Relaxed point defects in MnTiO3 (R-3)

Each is one defect in a periodic cell, named by the atoms that it adds and removes. Nearby atoms may have rearranged, and its site needn't be the most stable one. Unless it was free, the lattice is the bulk crystal's, which may come from another functional.

One interstitial O atom (Mn12O37Ti12), relaxed in r2SCAN with the lattice free:
61
Lattice="-5.1132 -5.9189 -4.7377 2.5693 -1.4733 9.4537 0.0013 5.9464 18.9156" pbc="T T T"
O -0.553 -0.785 -0.001
O -4.458 -4.347 1.075
O -1.571 -2.855 1.091
Mn -0.141 -0.229 1.676
Mn -2.58 -4.424 1.995
O -3.436 -5.655 3.611
O -3.205 -2.984 3.595
O -0.842 -1.249 3.554
Ti -2.52 -1.454 4.418
Ti 0.018 0.038 4.939
Ti -2.518 -4.454 4.995
O -1.569 -5.852 5.807
O -1.834 -2.881 5.792
O 1.008 -1.323 5.815
O -1.637 -0.186 5.831
Mn 0.021 -2.973 6.54
Mn -2.482 -1.448 7.446
O -0.97 -4.241 8.366
O -3.552 -3 8.371
O -0.587 -1.496 8.395
O -0.973 1.411 8.361
Ti -2.611 -4.41 9.205
Ti 0.011 0.099 9.203
Ti 0.042 -2.996 9.57
O -1.611 -3.089 10.542
O -4.425 -1.365 10.604
O -1.505 0.209 10.635
O 0.909 1.396 10.557
O 0.571 -1.177 10.87
Mn -2.509 -1.447 11.457
Mn 0.018 3.035 11.48
Mn -0.022 0.066 12.111
Mn -2.527 -4.348 12.183
O -0.799 1.566 13.014
O -3.433 -2.703 13.135
O -0.952 -1.538 13.099
O -3.195 -0.075 13.07
O 1.74 0.013 13.099
Ti -2.534 1.462 13.864
Ti -2.479 -1.457 14.499
Ti 0.046 3.045 14.481
O -1.687 2.756 15.129
O -1.469 -2.826 15.282
O -1.825 0.108 15.286
O 1.018 1.674 15.353
Mn 0.045 0.026 16.206
Mn -2.522 1.579 16.89
O -1.246 3.824 17.393
O -0.836 -1.282 17.83
O -3.515 -0.028 17.814
O -0.635 1.396 17.85
Ti -2.532 -1.393 18.629
Ti -0.034 3.089 18.645
Ti -0.007 0.108 19.205
O -1.665 -0.146 20.032
O 0.695 1.606 20.043
O 1.089 4.212 20.281
Mn -2.604 -1.509 21.7
Mn 0.035 2.953 21.677
O -0.969 1.367 22.518
O 1.917 2.919 22.582
